Relaxed surfaces of CaAsK (P4/nmm)

Miller indices refer to the conventional cell with roughly a = 5.0 Å, c = 7.6 Å. A slab's termination, or an adsorbate's site, needn't be the most stable one. Unless it was free, the lattice is the bulk crystal's, which may come from another functional.

A (101) slab (8 As, 8 Ca and 8 K atoms), relaxed in r2SCAN:
24
Lattice="5.1039 0 0 0 9.2133 0 0 0 31.4861" pbc="T T F"
K 3.828 0.116 8.133
Ca 3.828 5.566 8.305
As 1.276 6.878 8.969
As 3.828 2.999 9.658
Ca 1.276 4.202 10.336
K 1.276 0.363 11.072
K 3.828 6.561 12.07
Ca 3.828 2.842 12.559
As 1.276 4.078 13.35
As 3.828 0.182 13.86
Ca 1.276 1.446 14.686
K 1.276 6.825 15.216
K 3.828 3.851 16.27
Ca 3.828 0.016 16.801
As 1.276 1.28 17.626
As 3.828 6.597 18.137
Ca 1.276 7.834 18.927
K 1.276 4.114 19.416
K 3.828 1.1 20.414
Ca 3.828 6.474 21.151
As 1.276 7.677 21.828
As 3.828 3.798 22.517
Ca 1.276 5.11 23.181
K 1.276 1.347 23.353

A (001) slab (4 As, 4 Ca and 4 K atoms), relaxed in r2SCAN:
12
Lattice="5.1039 0 0 0 5.1039 0 0 0 28.9982" pbc="T T F"
K 3.828 3.828 7.868
As 1.276 1.276 9.165
Ca 3.828 1.276 10.667
Ca 1.276 3.828 10.667
As 3.828 3.828 12.138
K 1.276 1.276 13.548
K 3.828 3.828 15.451
As 1.276 1.276 16.86
Ca 3.828 1.276 18.331
Ca 1.276 3.828 18.331
As 3.828 3.828 19.833
K 1.276 1.276 21.131

A (212) slab (12 As, 12 Ca and 12 K atoms), relaxed in r2SCAN:
36
Lattice="9.2133 0 0 -2.8274 11.0568 0 0 0 27.321" pbc="T T F"
K 6.507 9.617 7.901
Ca 2.755 9.451 8.299
As 6.964 0.866 8.385
Ca 4.383 1.458 9.168
As 0.11 10.055 9.51
K 6.702 4.463 9.595
K 0.333 1.751 10.032
As 4.06 7.512 10.006
Ca 2.742 5.037 10.232
Ca 1.346 7.998 11.154
As 0.112 5.31 11.461
K 6.92 8.148 11.489
As 3.977 2.89 11.664
K 3.928 10.73 11.672
Ca 2.877 0.158 12.195
Ca 1.459 3.342 13.161
As 0.241 0.673 13.435
K 6.794 3.352 13.548
K 3.882 6.445 13.773
As 1.221 9.125 13.886
Ca 0.003 6.456 14.16
Ca -1.414 9.64 15.126
K 3.921 10.125 15.649
As 6.699 6.908 15.657
K 3.756 1.65 15.832
As 1.351 4.488 15.86
Ca 0.116 1.8 16.167
Ca 7.934 4.761 17.089
As 6.616 2.286 17.315
K 1.129 8.047 17.289
K 3.973 5.335 17.726
As -1.475 10.799 17.811
Ca 6.292 8.34 18.153
As 3.712 8.932 18.936
Ca 7.921 0.347 19.022
K 4.169 0.181 19.42

A (100) slab (6 As, 6 Ca and 6 K atoms), relaxed in r2SCAN:
18
Lattice="5.1039 0 0 0 7.6705 0 0 0 28.3196" pbc="T T F"
Ca 3.828 6.898 7.775
K 1.276 2.573 8.032
As 1.276 5.741 8.035
As 3.828 1.171 10.119
Ca 1.276 7.399 10.349
K 3.828 4.491 10.471
Ca 3.828 7.607 12.835
K 1.276 2.8 12.954
As 1.276 6.119 13.029
As 3.828 1.551 15.291
K 3.828 4.871 15.365
Ca 1.276 0.064 15.485
K 1.276 3.179 17.849
Ca 3.828 0.272 17.971
As 1.276 6.5 18.201
As 3.828 1.93 20.285
K 3.828 5.098 20.288
Ca 1.276 0.773 20.544

A (102) slab (10 As, 10 Ca and 10 K atoms), relaxed in r2SCAN:
30
Lattice="5.1039 0 0 0 12.7685 0 0 0 29.3573" pbc="T T F"
Ca 3.828 11.674 7.733
K 1.276 6.509 8.218
As 3.828 8.883 8.296
As 1.276 12.753 8.811
K 3.828 2.363 8.906
Ca 1.276 9.843 9.355
Ca 3.828 7.671 10.894
As 3.828 4.714 11.152
K 1.276 1.726 11.717
K 3.828 11.321 11.715
As 1.276 8.557 12.07
Ca 1.276 5.601 12.301
Ca 3.828 3.586 13.877
As 3.828 0.663 14.296
K 3.828 7.374 14.633
K 1.276 10.53 14.725
As 1.276 4.472 15.061
Ca 1.276 1.55 15.481
Ca 3.828 12.303 17.056
As 3.828 9.347 17.288
K 3.828 3.409 17.64
K 1.276 6.583 17.643
As 1.276 0.422 18.205
Ca 1.276 10.233 18.463
Ca 3.828 8.061 20.002
K 1.276 2.773 20.452
As 3.828 5.151 20.546
As 1.276 9.021 21.061
K 3.828 11.395 21.139
Ca 1.276 6.23 21.625

A (103) slab (10 As, 10 Ca and 10 K atoms), relaxed in r2SCAN:
30
Lattice="5.1039 0 0 0 17.1254 0 0 0 26.4319" pbc="T T F"
K 1.276 1.312 7.785
Ca 3.828 6.693 7.938
As 3.828 3.842 8.098
Ca 1.276 4.621 9.242
As 1.276 7.599 9.17
K 3.828 9.907 9.716
K 1.276 13.92 10.067
As 3.828 16.474 10.31
Ca 3.828 2.282 10.485
Ca 1.276 0.06 11.639
As 1.276 2.991 11.802
K 3.828 5.725 11.764
K 1.276 8.789 12.336
As 3.828 11.947 12.322
Ca 3.828 14.896 12.772
Ca 1.276 12.536 13.66
K 3.828 1.518 14.096
As 1.276 15.485 14.11
As 3.828 7.316 14.63
K 1.276 4.581 14.668
Ca 3.828 10.247 14.792
Ca 1.276 8.024 15.947
As 1.276 10.958 16.122
K 3.828 13.512 16.365
K 1.276 0.4 16.715
Ca 3.828 5.685 17.19
As 3.828 2.708 17.262
As 1.276 6.465 18.334
Ca 1.276 3.614 18.494
K 3.828 8.995 18.647
